Relaxed point defects in YAlS3 (Pnma)

Each is one defect in a periodic cell, named by the atoms that it adds and removes. Nearby atoms may have rearranged, and its site needn't be the most stable one. Unless it was free, the lattice is the bulk crystal's, which may come from another functional.

P in place of one S atom (Al16PS47Y16, charge +1), relaxed in r2SCAN+rVV10:
80
Lattice="0 0 12.4572 -6.7801 -9.0171 6.2286 6.7801 -9.0171 6.2286" pbc="T T T"
Al 0.003 -4.448 3.127
S 0.264 -2.131 3.877
S 2.155 -4.953 4.237
S -1.209 -4.952 5.133
Y 0.711 -6.768 5.887
Y -0.68 -2.234 6.411
S -3.625 -6.763 6.914
S 3.193 -6.754 6.886
S -5.509 -9.572 7.378
S 1.272 -9.598 7.371
S 1.267 -3.911 7.378
S 4.6 -9.553 8.187
S -2.152 -9.506 8.226
S -2.171 -4.029 8.255
S -0.02 -6.76 8.494
Y -4.044 -11.367 9.005
Y 2.712 -11.3 9.146
Al 0.053 -8.999 9.34
Al 0.042 -4.52 9.345
Al -0.016 -13.445 9.367
Y -2.49 -6.783 9.37
Al -0.033 -0.099 9.38
Y 4.011 -6.791 9.477
S 0.19 -11.235 10.109
S 0.193 -2.302 10.143
S 2.172 -13.972 10.491
S 2.132 -8.492 10.495
P -4.748 -7.943 10.506
S 2.133 -5.062 10.491
S -1.282 -13.94 11.345
S 5.488 -8.467 11.277
S -1.202 -8.448 11.317
S -1.246 -5.104 11.323
S -3.261 -11.084 11.608
S 3.565 -11.253 11.73
Y 0.656 -15.786 12.032
Y 0.726 -6.763 12.33
Al -3.445 -13.439 12.449
Al 3.424 -8.976 12.42
Al -3.33 -8.822 12.437
Al 3.359 -13.498 12.494
Al -3.291 -4.645 12.539
Y -0.73 -11.228 12.657
Y -0.72 -2.268 12.692
S 3.264 -6.76 13.283
S -3.623 -6.742 13.443
S 1.27 -12.96 13.646
S -5.575 -9.478 13.613
S 1.223 -9.486 13.576
S 1.227 -4.035 13.57
S -2.202 -12.951 14.402
S -2.114 -9.521 14.42
S 4.682 -9.51 14.399
S -2.096 -3.968 14.467
S -0.332 -15.763 14.566
S -0.169 -6.755 14.907
Y 2.723 -11.164 15.254
Y -4.079 -11.199 15.359
Al 0.015 -17.899 15.519
Al -0.121 -13.594 15.453
Al -0.025 -9.071 15.567
Y 4.058 -6.766 15.899
Y -2.661 -6.759 15.955
S 0.247 -11.392 16.337
S 2.023 -14.74 16.736
S -4.602 -8.569 16.712
S 2.155 -8.581 16.699
S -1.265 -14.109 17.481
S -1.212 -8.572 17.578
S 5.493 -8.599 17.577
S 3.532 -11.462 17.849
S -3.197 -11.301 17.936
Al -3.347 -13.569 18.631
Al -3.422 -9.052 18.708
Al 3.345 -9.099 18.692
Y 0.511 -15.813 18.807
Y -0.673 -11.282 18.88
S 1.235 -13.066 19.804
S -2.084 -13.036 20.608
S -0.147 -15.781 21.372
